Relaxed crystal structures

SrNb2O4 (Pbcm), relaxed in r2SCAN:
{"group": "Pbcm", "cell": {"a": 5.092, "b": 12.537, "c": 5.879}, "sites": [["Sr", "4d", 0.1987, 0.0036, 0.25], ["Nb", "4c", 0.3454, 0.25, 0], ["Nb", "4d", 0.1572, 0.7472, 0.25], ["O", "4d", 0.4876, 0.6461, 0.25], ["O", "4d", 0.4886, 0.8507, 0.25], ["O", "8e", 0.0093, 0.1445, 0.5044]]}
